Relaxed structures: In0.1875Ga0.8125Sb/In0.375Al0.625Sb on In0.25Al0.75Sb(001)

Each layer is strained to the substrate's lattice, and an alloy is one quasirandom cell.

Bulk In0.1875Ga0.8125Sb, strained in its (001) plane (In0.1875Ga0.8125Sb), relaxed in r2SCAN+rVV10:
{"group": "Pmm2", "cell": {"a": 8.846, "b": 8.846, "c": 12.257}, "sites": [["Ga", "1a", 0, 0, 0.0629], ["Ga", "1a", 0, 0, 0.5634], ["Ga", "1b", 0, 0.5, 0.0627], ["Ga", "1b", 0, 0.5, 0.5628], ["Ga", "1d", 0.5, 0.5, 0.0618], ["Ga", "4i", 0.2441, 0.252, 0.3104], ["Ga", "4i", 0.2445, 0.2518, 0.8146], ["In", "1c", 0.5, 0, 0.0625], ["In", "1c", 0.5, 0, 0.5625], ["In", "1d", 0.5, 0.5, 0.5623], ["Sb", "2e", 0.2386, 0, 0.1918], ["Sb", "2e", 0.2404, 0, 0.6939], ["Sb", "2f", 0.2387, 0.5, 0.6919], ["Sb", "2f", 0.2482, 0.5, 0.1853], ["Sb", "2g", 0, 0.25, 0.9415], ["Sb", "2g", 0, 0.2515, 0.4397], ["Sb", "2h", 0.5, 0.2499, 0.4241], ["Sb", "2h", 0.5, 0.2597, 0.9313]]}

A superlattice of the two layers (15 Al, 20 Ga, 13 In and 48 Sb atoms), relaxed in r2SCAN:
96
Lattice="8.8459 0 0 0 8.8459 0 0 0 37.4006" pbc="T T T"
Ga 4.423 4.459 0.745
Ga 4.423 8.808 0.721
Ga 0 4.46 0.754
In 0 8.801 0.75
Sb 2.232 4.447 2.259
Sb 6.614 4.447 2.259
Sb 2.321 8.823 2.322
Sb 6.525 8.823 2.322
Ga 2.267 2.226 3.767
Ga 6.579 2.226 3.767
Ga 2.268 6.619 3.809
Ga 6.578 6.619 3.809
Sb 0 2.209 5.169
Sb 0 6.637 5.197
Sb 4.423 2.222 5.365
Sb 4.423 6.623 5.393
In 0 0.007 6.884
Ga 4.423 0.005 6.898
In 0 4.416 6.88
Ga 4.423 4.417 6.887
Sb 2.297 0.002 8.498
Sb 6.548 0.002 8.498
Sb 2.313 4.42 8.474
Sb 6.533 4.42 8.474
Ga 2.263 2.226 9.981
Ga 6.583 2.226 9.981
Ga 2.263 6.619 9.982
Ga 6.583 6.619 9.982
Sb 0 2.295 11.401
Sb 0 6.551 11.41
Sb 4.423 2.206 11.544
Sb 4.423 6.64 11.554
In 0 0.006 13.015
Ga 0 4.416 12.998
Ga 4.423 4.416 13.029
Ga 4.423 0.007 13.062
Sb 2.216 4.412 14.52
Sb 6.629 4.412 14.52
Sb 2.288 0.012 14.629
Sb 6.558 0.012 14.629
Ga 2.237 6.604 16.046
Ga 6.609 6.604 16.046
Ga 2.237 2.243 16.096
Ga 6.609 2.243 16.096
Sb 0 6.561 17.493
Sb 0 2.289 17.566
Sb 4.423 6.612 17.578
Sb 4.423 2.231 17.65
Al 0 4.458 19.114
Al 4.423 4.453 19.147
Al 4.423 8.813 19.118
In 0 8.817 19.155
Sb 2.205 4.514 20.64
Sb 6.641 4.514 20.64
Sb 2.316 8.758 20.74
Sb 6.529 8.758 20.74
In 2.245 2.244 22.295
In 6.601 2.244 22.295
Al 2.24 6.604 22.305
Al 6.606 6.604 22.305
Sb 0 6.63 23.779
Sb 0 2.208 23.933
Sb 4.423 6.533 23.878
Sb 4.423 2.305 24.034
In 0 4.46 25.566
Al 4.423 4.457 25.566
In 0 8.801 25.562
In 4.423 8.805 25.558
Sb 2.306 4.436 27.183
Sb 6.54 4.436 27.183
Sb 2.212 8.839 27.276
Sb 6.634 8.839 27.276
Al 2.24 2.24 28.737
Al 6.606 2.24 28.737
Al 2.24 6.611 28.733
Al 6.606 6.611 28.733
Sb 0 2.308 30.221
Sb 0 6.537 30.18
Sb 4.423 2.206 30.318
Sb 4.423 6.642 30.279
Al 0 4.448 31.819
Al 4.423 4.447 31.805
In 0 8.823 31.809
Al 4.423 8.822 31.839
Sb 2.224 4.509 33.32
Sb 6.622 4.509 33.32
Sb 2.289 8.762 33.432
Sb 6.557 8.762 33.432
In 2.241 2.249 34.984
In 6.605 2.249 34.984
Al 2.237 6.596 34.989
Al 6.609 6.596 34.989
Sb 0 6.536 36.478
Sb 0 2.306 36.637
Sb 4.423 6.616 36.561
Sb 4.423 2.222 36.72
